Relaxed structures from a DFT study of these cases:
- Al in place of one Ni atom 0.1 Å below the Ni/Si-terminated NiSi(010) surface; axes b < a < c
- Al in place of one Ni atom 1.6 Å below the Ni/Si-terminated NiSi(010) surface; axes b < a < c
- Al in place of one Ni atom 3.3 Å below the Ni/Si-terminated NiSi(010) surface; axes b < a < c
- Al in place of one Ni atom 5.0 Å below the Ni/Si-terminated NiSi(010) surface; axes b < a < c

They can include metastable forms, forms that only their symmetry keeps from distorting, and reference structures, such as a clean host or a free molecule. Many lattices were held, and may come from another functional. Learned potentials proposed many of the starting structures, and made any amorphous part.

A slab (28 Ni and 28 Si atoms), relaxed in rev-vdW-DF2 with the first 16 atoms held:
56
Lattice="7.6088 0 0 -0.6272 7.5829 0 0 0 23.6" pbc="T T F"
Ni 6.301 1.15 5.5
Ni 0.941 2.583 5.5
Si 3.208 2.787 5.5
Si 6.317 3.427 5.5
Ni 2.183 4.942 5.5
Ni 4.431 6.374 5.5
Si 6.699 6.578 5.5
Si 2.199 7.218 5.5
Si 4.782 0.365 7.181
Si 0.283 1.005 7.181
Ni 2.55 1.209 7.181
Ni 4.799 2.641 7.181
Si 0.664 4.156 7.181
Si 3.774 4.796 7.181
Ni 6.041 5 7.181
Ni 0.681 6.433 7.181
Si 3.196 2.791 8.836
Si 6.323 3.415 8.836
Si 6.686 6.582 8.836
Si 2.204 7.206 8.836
Ni 6.291 1.14 8.872
Ni 0.932 2.572 8.872
Ni 2.173 4.932 8.872
Ni 4.422 6.364 8.872
Si 4.759 0.368 10.521
Si 0.289 0.981 10.521
Ni 2.556 1.209 10.517
Ni 4.799 2.647 10.517
Si 0.641 4.16 10.521
Si 3.78 4.773 10.521
Ni 6.047 5 10.517
Ni 0.681 6.438 10.517
Ni 6.293 1.141 12.168
Ni 0.933 2.574 12.168
Si 3.197 2.788 12.2
Si 6.32 3.415 12.2
Ni 2.175 4.933 12.168
Ni 4.424 6.365 12.168
Si 6.688 6.579 12.2
Si 2.202 7.207 12.2
Si 4.783 0.369 13.865
Si 0.288 1.005 13.865
Ni 2.556 1.196 13.86
Ni 4.787 2.645 13.86
Si 0.665 4.161 13.865
Si 3.779 4.796 13.865
Ni 6.047 4.988 13.86
Ni 0.669 6.437 13.86
Ni 6.28 1.126 15.409
Ni 0.919 2.559 15.409
Ni 2.162 4.918 15.409
Ni 4.41 6.35 15.409
Si 3.172 2.855 15.501
Si 6.389 3.396 15.501
Si 6.663 6.646 15.501
Si 2.271 7.187 15.501

A slab (1 Al, 27 Ni and 28 Si atoms), relaxed in rev-vdW-DF2 with the first 16 atoms held:
56
Lattice="7.6088 0 0 -0.6272 7.5829 0 0 0 23.6" pbc="T T F"
Ni 6.301 1.15 5.5
Ni 0.941 2.583 5.5
Si 3.208 2.787 5.5
Si 6.317 3.427 5.5
Ni 2.183 4.942 5.5
Ni 4.431 6.374 5.5
Si 6.699 6.578 5.5
Si 2.199 7.218 5.5
Si 4.782 0.365 7.181
Si 0.283 1.005 7.181
Ni 2.55 1.209 7.181
Ni 4.799 2.641 7.181
Si 0.664 4.156 7.181
Si 3.774 4.796 7.181
Ni 6.041 5 7.181
Ni 0.681 6.433 7.181
Si 3.193 2.79 8.839
Si 6.32 3.414 8.836
Si 6.689 6.581 8.838
Si 2.203 7.211 8.842
Ni 6.289 1.138 8.87
Ni 0.929 2.573 8.878
Ni 2.175 4.933 8.872
Ni 4.42 6.365 8.88
Si 4.768 0.367 10.538
Si 0.286 0.982 10.526
Ni 2.56 1.209 10.536
Ni 4.795 2.642 10.517
Si 0.644 4.168 10.526
Si 3.767 4.772 10.54
Ni 6.041 5.002 10.512
Ni 0.683 6.443 10.523
Ni 6.303 1.15 12.2
Ni 0.942 2.571 12.168
Si 3.214 2.8 12.227
Si 6.283 3.411 12.19
Ni 2.169 4.929 12.206
Ni 4.421 6.366 12.181
Si 6.696 6.567 12.208
Si 2.207 7.206 12.219
Si 0.361 0.952 13.792
Ni 5.999 4.994 13.807
Si 4.869 0.418 13.871
Ni 2.624 1.176 13.919
Si 0.585 4.104 13.854
Ni 0.666 6.414 13.891
Ni 4.759 2.708 13.956
Si 3.717 4.887 13.967
Ni 0.824 2.434 15.419
Si 3.058 2.915 15.496
Ni 1.946 4.926 15.485
Ni 4.645 6.487 15.467
Si 2.434 7.126 15.492
Si 6.356 3.439 15.622
Si 6.971 5.814 15.818
Al 6.56 0.849 15.953

A slab (1 Al, 27 Ni and 28 Si atoms), relaxed in rev-vdW-DF2 with the first 16 atoms held:
56
Lattice="7.6088 0 0 -0.6272 7.5829 0 0 0 23.6" pbc="T T F"
Ni 6.301 1.15 5.5
Ni 0.941 2.583 5.5
Si 3.208 2.787 5.5
Si 6.317 3.427 5.5
Ni 2.183 4.942 5.5
Ni 4.431 6.374 5.5
Si 6.699 6.578 5.5
Si 2.199 7.218 5.5
Si 4.782 0.365 7.181
Si 0.283 1.005 7.181
Ni 2.55 1.209 7.181
Ni 4.799 2.641 7.181
Si 0.664 4.156 7.181
Si 3.774 4.796 7.181
Ni 6.041 5 7.181
Ni 0.681 6.433 7.181
Si 3.196 2.788 8.839
Si 6.327 3.416 8.832
Si 6.685 6.585 8.835
Si 2.206 7.206 8.839
Ni 6.295 1.142 8.87
Ni 0.931 2.572 8.878
Ni 2.171 4.929 8.867
Ni 4.42 6.363 8.874
Si 4.771 0.374 10.53
Si 0.29 0.996 10.539
Ni 2.56 1.204 10.527
Ni 4.807 2.65 10.514
Si 0.644 4.154 10.54
Si 3.765 4.776 10.531
Ni 6.046 4.997 10.507
Ni 0.677 6.436 10.515
Ni 6.31 1.15 12.198
Ni 0.935 2.59 12.217
Si 3.201 2.799 12.188
Si 6.321 3.439 12.223
Ni 2.146 4.918 12.209
Ni 4.438 6.362 12.159
Si 6.705 6.545 12.211
Si 2.208 7.182 12.192
Si 0.353 0.967 13.815
Ni 2.625 1.162 13.824
Ni 4.786 2.654 13.842
Si 3.78 4.803 13.828
Si 4.856 0.36 13.887
Ni 6.044 5.006 13.892
Ni 0.677 6.426 13.925
Si 0.58 4.129 14.001
Ni 0.995 2.447 15.39
Ni 2.207 4.897 15.413
Ni 4.514 6.323 15.49
Si 2.348 7.188 15.509
Si 3.171 2.753 15.563
Si 6.723 6.809 15.599
Al 6.305 1.779 15.66
Si 5.16 4.067 15.994

A slab (1 Al, 27 Ni and 28 Si atoms), relaxed in rev-vdW-DF2 with the first 16 atoms held:
56
Lattice="7.6088 0 0 -0.6272 7.5829 0 0 0 23.6" pbc="T T F"
Ni 6.301 1.15 5.5
Ni 0.941 2.583 5.5
Si 3.208 2.787 5.5
Si 6.317 3.427 5.5
Ni 2.183 4.942 5.5
Ni 4.431 6.374 5.5
Si 6.699 6.578 5.5
Si 2.199 7.218 5.5
Si 4.782 0.365 7.181
Si 0.283 1.005 7.181
Ni 2.55 1.209 7.181
Ni 4.799 2.641 7.181
Si 0.664 4.156 7.181
Si 3.774 4.796 7.181
Ni 6.041 5 7.181
Ni 0.681 6.433 7.181
Si 3.188 2.785 8.834
Si 6.33 3.426 8.838
Si 6.686 6.582 8.839
Si 2.196 7.209 8.846
Ni 6.296 1.143 8.877
Ni 0.928 2.572 8.878
Ni 2.17 4.928 8.874
Ni 4.419 6.368 8.869
Si 4.757 0.359 10.532
Si 0.29 0.995 10.547
Ni 2.552 1.203 10.546
Ni 4.809 2.644 10.49
Si 0.633 4.146 10.548
Si 3.778 4.796 10.522
Ni 6.049 5.006 10.53
Ni 0.676 6.432 10.524
Si 3.22 2.839 12.121
Ni 6.267 1.147 12.171
Ni 0.933 2.582 12.244
Si 6.297 3.416 12.219
Ni 2.16 4.93 12.192
Ni 4.433 6.353 12.198
Si 6.706 6.592 12.231
Si 2.215 7.188 12.211
Si 0.116 1.037 13.944
Ni 4.713 2.613 13.899
Si 0.646 4.218 13.908
Si 3.753 4.764 13.893
Ni 6.044 4.977 13.866
Ni 0.683 6.533 13.917
Si 4.896 0.281 13.951
Al 2.56 1.371 14.126
Ni 0.943 2.63 15.453
Ni 2.138 4.947 15.467
Ni 4.474 6.211 15.509
Ni 6.228 1.132 15.573
Si 6.296 3.427 15.582
Si 6.703 6.641 15.594
Si 2.416 7.135 15.786
Si 3.355 3.101 15.893

A slab (1 Al, 27 Ni and 28 Si atoms), relaxed in rev-vdW-DF2 with the first 16 atoms held:
56
Lattice="7.6088 0 0 -0.6272 7.5829 0 0 0 23.6" pbc="T T F"
Ni 6.301 1.15 5.5
Ni 0.941 2.583 5.5
Si 3.208 2.787 5.5
Si 6.317 3.427 5.5
Ni 2.183 4.942 5.5
Ni 4.431 6.374 5.5
Si 6.699 6.578 5.5
Si 2.199 7.218 5.5
Si 4.782 0.365 7.181
Si 0.283 1.005 7.181
Ni 2.55 1.209 7.181
Ni 4.799 2.641 7.181
Si 0.664 4.156 7.181
Si 3.774 4.796 7.181
Ni 6.041 5 7.181
Ni 0.681 6.433 7.181
Si 3.189 2.785 8.843
Si 6.318 3.411 8.831
Si 6.69 6.577 8.836
Si 2.209 7.218 8.847
Ni 6.289 1.133 8.864
Ni 0.933 2.57 8.888
Ni 2.177 4.941 8.86
Ni 4.42 6.363 8.871
Si 4.77 0.356 10.537
Si 0.284 0.968 10.512
Ni 4.788 2.642 10.499
Si 0.642 4.198 10.501
Si 3.759 4.786 10.546
Ni 6.024 5.008 10.494
Ni 0.694 6.456 10.522
Ni 2.568 1.185 10.572
Ni 0.938 2.568 12.078
Si 6.344 3.425 12.142
Ni 6.299 1.153 12.185
Si 3.201 2.748 12.219
Ni 2.174 4.94 12.201
Ni 4.416 6.377 12.217
Si 6.657 6.562 12.169
Si 2.172 7.259 12.338
Si 4.644 0.505 13.801
Si 0.445 1.005 13.768
Si 0.714 4.054 13.846
Si 3.802 4.799 13.844
Ni 0.621 6.349 13.775
Ni 4.824 2.728 13.863
Ni 6.1 4.939 13.85
Al 2.444 0.172 15.339
Ni 6.315 1.088 15.269
Ni 4.389 6.447 15.302
Ni 1.035 2.423 15.413
Ni 2.21 4.969 15.425
Si 6.661 6.614 15.423
Si 3.21 2.868 15.485
Si 6.498 3.345 15.507
Si 3.048 6.315 17.05

A slab (1 Al, 27 Ni and 28 Si atoms), relaxed in rev-vdW-DF2 with the first 16 atoms held:
56
Lattice="7.6088 0 0 -0.6272 7.5829 0 0 0 23.6" pbc="T T F"
Ni 6.301 1.15 5.5
Ni 0.941 2.583 5.5
Si 3.208 2.787 5.5
Si 6.317 3.427 5.5
Ni 2.183 4.942 5.5
Ni 4.431 6.374 5.5
Si 6.699 6.578 5.5
Si 2.199 7.218 5.5
Si 4.782 0.365 7.181
Si 0.283 1.005 7.181
Ni 2.55 1.209 7.181
Ni 4.799 2.641 7.181
Si 0.664 4.156 7.181
Si 3.774 4.796 7.181
Ni 6.041 5 7.181
Ni 0.681 6.433 7.181
Si 3.191 2.782 8.843
Si 6.322 3.409 8.827
Si 6.688 6.59 8.829
Si 2.206 7.219 8.847
Ni 6.291 1.14 8.866
Ni 0.933 2.563 8.883
Ni 2.173 4.938 8.859
Ni 4.419 6.368 8.876
Si 4.784 0.381 10.53
Si 0.284 0.972 10.53
Ni 4.794 2.649 10.512
Si 0.639 4.177 10.501
Si 3.761 4.773 10.527
Ni 6.043 5.012 10.475
Ni 0.688 6.444 10.508
Ni 2.556 1.187 10.577
Si 6.365 3.442 12.14
Ni 4.424 6.36 12.138
Ni 6.346 1.135 12.208
Ni 0.935 2.583 12.154
Si 3.183 2.763 12.198
Ni 2.142 4.932 12.183
Si 6.682 6.548 12.203
Si 2.13 7.227 12.306
Si 4.61 0.482 13.709
Ni 4.845 2.715 13.724
Si 0.531 1.005 13.821
Si 3.804 4.787 13.77
Ni 6.075 4.963 13.884
Ni 0.642 6.351 13.903
Si 0.705 4.077 13.955
Ni 6.265 1.112 15.116
Al 3.116 2.436 15.299
Ni 4.328 6.472 15.333
Si 2.164 7.35 15.28
Si 6.581 6.716 15.448
Ni 0.776 2.504 15.505
Ni 2.321 4.891 15.451
Si 6.25 3.297 15.565
Si 4.473 4.577 16.465

A slab (1 Al, 27 Ni and 28 Si atoms), relaxed in rev-vdW-DF2 with the first 16 atoms held:
56
Lattice="7.6088 0 0 -0.6272 7.5829 0 0 0 23.6" pbc="T T F"
Ni 6.301 1.15 5.5
Ni 0.941 2.583 5.5
Si 3.208 2.787 5.5
Si 6.317 3.427 5.5
Ni 2.183 4.942 5.5
Ni 4.431 6.374 5.5
Si 6.699 6.578 5.5
Si 2.199 7.218 5.5
Si 4.782 0.365 7.181
Si 0.283 1.005 7.181
Ni 2.55 1.209 7.181
Ni 4.799 2.641 7.181
Si 0.664 4.156 7.181
Si 3.774 4.796 7.181
Ni 6.041 5 7.181
Ni 0.681 6.433 7.181
Ni 6.277 1.142 8.846
Si 6.319 3.425 8.84
Si 6.687 6.561 8.834
Ni 0.928 2.574 8.902
Si 3.189 2.78 8.852
Ni 2.177 4.94 8.87
Ni 4.417 6.364 8.882
Si 2.212 7.221 8.857
Si 0.258 0.898 10.444
Ni 4.822 2.632 10.499
Si 0.604 4.215 10.49
Ni 6.023 5.03 10.532
Si 4.793 0.358 10.564
Ni 2.554 1.204 10.598
Si 3.754 4.78 10.554
Ni 0.705 6.445 10.55
Ni 6.388 1.181 12.241
Si 6.192 3.483 12.243
Ni 2.162 4.859 12.247
Ni 4.443 6.368 12.227
Al 0.971 2.481 12.283
Si 3.395 2.797 12.259
Si 6.717 6.592 12.258
Si 2.228 7.168 12.254
Si 4.839 0.364 13.934
Ni 2.567 1.192 13.889
Ni 6.036 5.022 13.941
Ni 4.813 2.643 14.013
Si 3.77 4.821 13.961
Ni 0.696 6.477 13.956
Si 0.238 0.89 14.109
Si 0.635 4.277 14.075
Ni 0.933 2.564 15.46
Ni 4.407 6.368 15.523
Ni 6.241 1.109 15.597
Si 3.163 2.85 15.597
Si 6.404 3.399 15.616
Ni 2.2 4.946 15.561
Si 2.296 7.228 15.611
Si 6.675 6.573 15.722

A slab (1 Al, 27 Ni and 28 Si atoms), relaxed in rev-vdW-DF2 with the first 16 atoms held:
56
Lattice="7.6088 0 0 -0.6272 7.5829 0 0 0 23.6" pbc="T T F"
Ni 6.301 1.15 5.5
Ni 0.941 2.583 5.5
Si 3.208 2.787 5.5
Si 6.317 3.427 5.5
Ni 2.183 4.942 5.5
Ni 4.431 6.374 5.5
Si 6.699 6.578 5.5
Si 2.199 7.218 5.5
Si 4.782 0.365 7.181
Si 0.283 1.005 7.181
Ni 2.55 1.209 7.181
Ni 4.799 2.641 7.181
Si 0.664 4.156 7.181
Si 3.774 4.796 7.181
Ni 6.041 5 7.181
Ni 0.681 6.433 7.181
Ni 6.263 1.155 8.842
Si 3.205 2.875 8.758
Si 2.248 7.144 8.779
Ni 0.918 2.579 8.93
Si 6.288 3.433 8.877
Ni 2.144 4.921 8.906
Ni 4.444 6.333 8.883
Si 6.705 6.575 8.862
Si 4.876 0.301 10.577
Si 0.082 0.98 10.579
Al 2.503 1.291 10.586
Ni 4.698 2.603 10.575
Si 0.611 4.194 10.574
Si 3.756 4.765 10.574
Ni 6.026 4.996 10.574
Ni 0.687 6.513 10.572
Ni 0.927 2.579 12.207
Ni 2.15 4.917 12.244
Ni 6.258 1.155 12.317
Si 6.277 3.428 12.271
Ni 4.444 6.333 12.267
Si 6.704 6.571 12.282
Si 3.231 2.884 12.409
Si 2.247 7.133 12.369
Ni 2.558 1.194 13.936
Si 4.783 0.364 13.994
Si 0.295 1.006 13.959
Ni 4.801 2.658 14.027
Si 0.657 4.15 13.951
Si 3.776 4.835 13.999
Ni 6.048 4.986 13.966
Ni 0.653 6.427 13.972
Ni 6.299 1.126 15.52
Ni 0.92 2.553 15.51
Ni 2.141 4.91 15.525
Si 3.157 2.847 15.629
Si 6.416 3.411 15.633
Ni 4.396 6.366 15.557
Si 6.656 6.635 15.624
Si 2.24 7.193 15.624
